Relaxed structures: R-3m Ge4As2Te7(0001) on Pnma Bi2S3(100)

6 cells of Ge4As2Te7(0001) on 2 of Bi2S3(100), with [1-210] along [010]; the film is strained by +3.2% and −3.8% in the plane and +1.1% along its normal. The learned potential PET-MAD placed the film on the substrate, for up to three pairs of terminations. DFT then relaxed up to 6 Å on each side of the interface, with the rest of the substrate held and the rest of the film rigid, and the same atoms of each slab alone.

The interface (12 As, 32 Bi, 24 Ge, 48 S and 42 Te atoms), relaxed in r2SCAN+rVV10:
158
Lattice="3.9862 0 0 0 22.2035 0 0 0 60.48" pbc="T T F"
S 0.989 2.112 7.451
S 0.989 13.214 7.451
Bi 2.981 0.486 8.21
Bi 2.981 11.587 8.21
S 2.98 5.05 8.409
S 2.98 16.152 8.409
S 0.99 9.658 9.43
S 0.99 20.76 9.43
Bi 0.987 3.841 9.623
Bi 0.987 14.943 9.623
Bi 2.984 7.551 10.198
Bi 2.984 18.653 10.198
S 2.982 1.465 10.554
S 2.982 12.567 10.554
S 0.989 6.193 11.379
S 0.989 17.295 11.379
Bi 0.99 10.809 11.784
Bi 0.99 21.911 11.784
S 2.984 9.006 12.429
S 2.984 20.107 12.429
S 0.997 3.408 13.243
S 0.997 14.509 13.243
Bi 2.99 5.189 13.856
Bi 2.99 16.29 13.856
S 2.99 0.631 14.293
S 2.99 11.733 14.293
S 0.997 6.979 15.125
S 0.997 18.081 15.125
Bi 0.997 1.936 15.516
Bi 0.997 13.037 15.516
Bi 2.99 9.166 15.847
Bi 2.99 20.268 15.847
S 2.99 4.123 16.238
S 2.99 15.225 16.238
S 0.997 10.471 17.07
S 0.997 21.572 17.07
Bi 0.997 5.913 17.507
Bi 0.997 17.015 17.507
S 2.99 7.694 18.12
S 2.99 18.796 18.12
S 0.997 2.143 18.933
S 0.997 13.245 18.933
Bi 2.99 0.362 19.546
Bi 2.99 11.464 19.546
S 2.99 4.92 19.983
S 2.99 16.021 19.983
S 0.997 9.674 20.814
S 0.997 20.775 20.814
Bi 0.997 3.615 21.205
Bi 0.997 14.717 21.205
Bi 2.99 7.487 21.537
Bi 2.99 18.588 21.537
S 2.99 1.428 21.928
S 2.99 12.53 21.928
S 0.997 6.182 22.76
S 0.997 17.284 22.76
Bi 0.997 10.739 23.196
Bi 0.997 21.841 23.196
S 2.99 8.958 23.809
S 2.99 20.06 23.809
S 1.004 14.537 24.547
S 0.98 3.478 24.699
Bi 2.999 16.358 25.185
Bi 2.97 5.289 25.328
S 2.993 11.744 25.617
S 2.977 0.679 25.712
S 1.004 18.096 26.393
S 0.979 7.051 26.548
Bi 0.999 13.097 26.782
Bi 0.986 2.001 26.906
Bi 2.979 9.418 27.381
Bi 2.99 20.438 27.37
S 2.999 15.177 27.555
S 2.97 4.171 27.715
S 0.986 10.666 28.597
S 0.996 21.635 28.638
Bi 1.006 17.024 28.739
Bi 0.976 6.063 28.912
S 3.002 18.672 29.451
S 2.964 7.774 29.575
Te 0.887 9.097 32.138
Te 2.87 12.796 32.133
Te 0.869 1.71 32.171
Te 2.865 5.29 32.219
Te 0.874 16.523 32.23
Te 2.852 20.321 32.251
As 2.859 2.731 33.735
As 2.874 10.059 33.703
As 0.875 13.771 33.72
As 0.871 6.417 33.756
As 2.861 17.596 33.763
As 0.864 21.273 33.832
Te 0.871 4.313 35.643
Te 2.866 7.981 35.601
Te 0.877 11.722 35.639
Te 2.866 15.432 35.635
Te 0.872 19.111 35.631
Te 2.859 0.63 35.687
Ge 0.868 1.751 37.332
Ge 2.861 5.452 37.332
Ge 0.868 9.152 37.332
Ge 2.861 12.853 37.332
Ge 0.868 16.553 37.332
Ge 2.861 20.254 37.332
Te 2.866 3.207 39.169
Te 0.873 6.908 39.169
Te 2.866 10.608 39.169
Te 0.873 14.309 39.169
Te 2.866 18.009 39.169
Te 0.873 21.71 39.169
Ge 2.861 0.529 40.879
Ge 0.868 4.23 40.879
Ge 2.861 7.93 40.879
Ge 0.868 11.631 40.879
Ge 2.861 15.331 40.879
Ge 0.868 19.032 40.879
Te 0.874 1.993 42.678
Te 2.867 5.693 42.678
Te 0.874 9.394 42.678
Te 2.867 13.095 42.678
Te 0.874 16.795 42.678
Te 2.867 20.496 42.678
Ge 2.86 3.005 44.436
Ge 0.867 6.706 44.436
Ge 2.86 10.407 44.436
Ge 0.867 14.107 44.436
Ge 2.86 17.808 44.436
Ge 0.867 21.508 44.436
Te 2.869 0.765 46.182
Te 0.876 4.466 46.182
Te 2.869 8.167 46.182
Te 0.876 11.867 46.182
Te 2.869 15.568 46.182
Te 0.876 19.268 46.182
Ge 0.864 1.765 47.979
Ge 2.857 5.465 47.979
Ge 0.864 9.166 47.979
Ge 2.857 12.867 47.979
Ge 0.864 16.567 47.979
Ge 2.857 20.268 47.979
Te 2.862 3.272 49.675
Te 0.869 6.973 49.675
Te 2.862 10.673 49.675
Te 0.869 14.374 49.675
Te 2.862 18.074 49.675
Te 0.869 21.775 49.675
As 2.851 0.663 51.513
As 0.857 4.364 51.513
As 2.851 8.064 51.513
As 0.857 11.765 51.513
As 2.851 15.465 51.513
As 0.857 19.166 51.513
Te 0.869 2.127 53.057
Te 2.862 5.827 53.057
Te 0.869 9.528 53.057
Te 2.862 13.229 53.057
Te 0.869 16.929 53.057
Te 2.862 20.63 53.057

The strained slab of R-3m Ge4As2Te7(0001) alone (12 As, 24 Ge and 42 Te atoms), relaxed in r2SCAN+rVV10:
78
Lattice="3.9862 0 0 0 22.2035 0 0 0 34.56" pbc="T T F"
Te 0.868 1.67 6.845
Te 2.861 5.371 6.845
Te 0.868 9.072 6.845
Te 2.861 12.772 6.845
Te 0.868 16.473 6.845
Te 2.861 20.173 6.845
As 2.858 2.704 8.407
As 0.864 6.404 8.407
As 2.858 10.105 8.407
As 0.864 13.805 8.407
As 2.858 17.506 8.407
As 0.864 21.206 8.407
Te 2.859 0.577 10.278
Te 0.866 4.278 10.278
Te 2.859 7.979 10.278
Te 0.866 11.679 10.278
Te 2.859 15.38 10.278
Te 0.866 19.08 10.278
Ge 0.861 1.718 11.976
Ge 2.854 5.419 11.976
Ge 0.861 9.119 11.976
Ge 2.854 12.82 11.976
Ge 0.861 16.52 11.976
Ge 2.854 20.221 11.976
Te 2.859 3.174 13.813
Te 0.866 6.875 13.813
Te 2.859 10.575 13.813
Te 0.866 14.276 13.813
Te 2.859 17.977 13.813
Te 0.866 21.677 13.813
Ge 2.855 0.496 15.524
Ge 0.862 4.197 15.524
Ge 2.855 7.897 15.524
Ge 0.862 11.598 15.524
Ge 2.855 15.299 15.524
Ge 0.862 18.999 15.524
Te 0.867 1.96 17.322
Te 2.86 5.66 17.322
Te 0.867 9.361 17.322
Te 2.86 13.062 17.322
Te 0.867 16.762 17.322
Te 2.86 20.463 17.322
Ge 2.853 2.973 19.081
Ge 0.86 6.673 19.081
Ge 2.853 10.374 19.081
Ge 0.86 14.074 19.081
Ge 2.853 17.775 19.081
Ge 0.86 21.475 19.081
Te 2.862 0.732 20.826
Te 0.869 4.433 20.826
Te 2.862 8.134 20.826
Te 0.869 11.834 20.826
Te 2.862 15.535 20.826
Te 0.869 19.235 20.826
Ge 0.857 1.732 22.624
Ge 2.85 5.433 22.624
Ge 0.857 9.133 22.624
Ge 2.85 12.834 22.624
Ge 0.857 16.534 22.624
Ge 2.85 20.235 22.624
Te 2.856 3.239 24.32
Te 0.863 6.94 24.32
Te 2.856 10.64 24.32
Te 0.863 14.341 24.32
Te 2.856 18.041 24.32
Te 0.863 21.742 24.32
As 2.844 0.63 26.158
As 0.851 4.331 26.158
As 2.844 8.031 26.158
As 0.851 11.732 26.158
As 2.844 15.432 26.158
As 0.851 19.133 26.158
Te 0.862 2.094 27.701
Te 2.855 5.795 27.701
Te 0.862 9.495 27.701
Te 2.855 13.196 27.701
Te 0.862 16.896 27.701
Te 2.855 20.597 27.701
